Relaxed surfaces of CoVO4 (Pnma)

Miller indices refer to the conventional cell with roughly a = 9.1 Å, b = 5.8 Å, c = 4.8 Å. A slab's termination, or an adsorbate's site, needn't be the most stable one. Unless it was free, the lattice is the bulk crystal's, which may come from another functional.

A (201) slab (12 Co, 48 O and 12 V atoms, net moment 16 μB), relaxed in r2SCAN+U with the first 19 atoms held:
72
Lattice="5.7756 0 0 0 13.2315 0 0 0 24.4707" pbc="T T F"
O 5.703 7 5.888
O 2.75 6.881 5.974
O 3.202 9.491 6.025
V 4.616 8.446 6.398
O 5.74 9.554 6.397
V 1.384 6.626 6.791
O 1.413 2.523 6.999
Co 3.158 10.952 7.041
O 4.157 12.428 6.971
O 4.302 2.234 7.202
O 1.396 4.912 7.302
Co 2.818 3.536 7.452
Co 5.775 3.524 7.459
O 1.465 11.736 7.59
O 4.304 4.647 7.814
V 4.295 0.616 8.016
O 1.434 7.796 8.141
O 4.368 8.071 8.099
V 1.381 11.051 9.117
O 5.612 0.435 9.015
O 2.833 10.081 9.006
O 3.014 0.516 9.056
Co 2.898 8.147 9.328
O 5.771 10.083 9.276
Co 5.758 8.149 9.371
O 0.054 3.41 9.483
O 2.778 3.427 9.486
O 3.056 6.281 9.609
O 5.599 6.274 9.597
V 4.326 5.224 9.665
V 1.419 3.098 10.394
O 4.308 8.496 10.5
O 1.456 12.158 10.504
O 1.455 8.272 10.591
O 4.324 12.049 10.749
Co 2.902 0.128 10.894
Co 5.76 0.102 10.875
O 1.425 1.414 10.975
V 4.364 10.255 11.186
O 4.351 1.271 11.29
O 4.335 4.679 11.442
O 1.408 4.422 11.568
O 3.039 10.092 12.16
O 5.64 10.067 12.209
V 1.437 7.689 12.287
O 0.147 6.675 12.414
O 2.742 6.691 12.421
Co 2.896 4.828 12.679
Co 5.743 4.806 12.731
O 2.826 0.015 12.828
O 0.148 13.043 12.751
V 4.19 1.842 13.047
O 2.978 2.957 12.997
O 5.585 2.925 13.22
O 1.434 8.683 13.849
V 1.448 12.839 13.783
O 1.489 4.929 13.935
O 4.311 5.278 13.868
Co 2.921 9.834 14.151
Co 5.716 9.818 14.182
O 4.283 8.404 14.378
O 1.456 11.137 14.414
O 4.38 1.279 14.683
O 4.324 10.817 14.657
O 1.279 0.782 15.004
V 4.235 6.696 15
Co 0.106 2.255 15.144
V 1.81 4.748 15.651
O 2.993 3.716 15.782
O 2.791 6.348 15.926
O 5.562 6.503 15.87
O 0.419 3.732 16.113
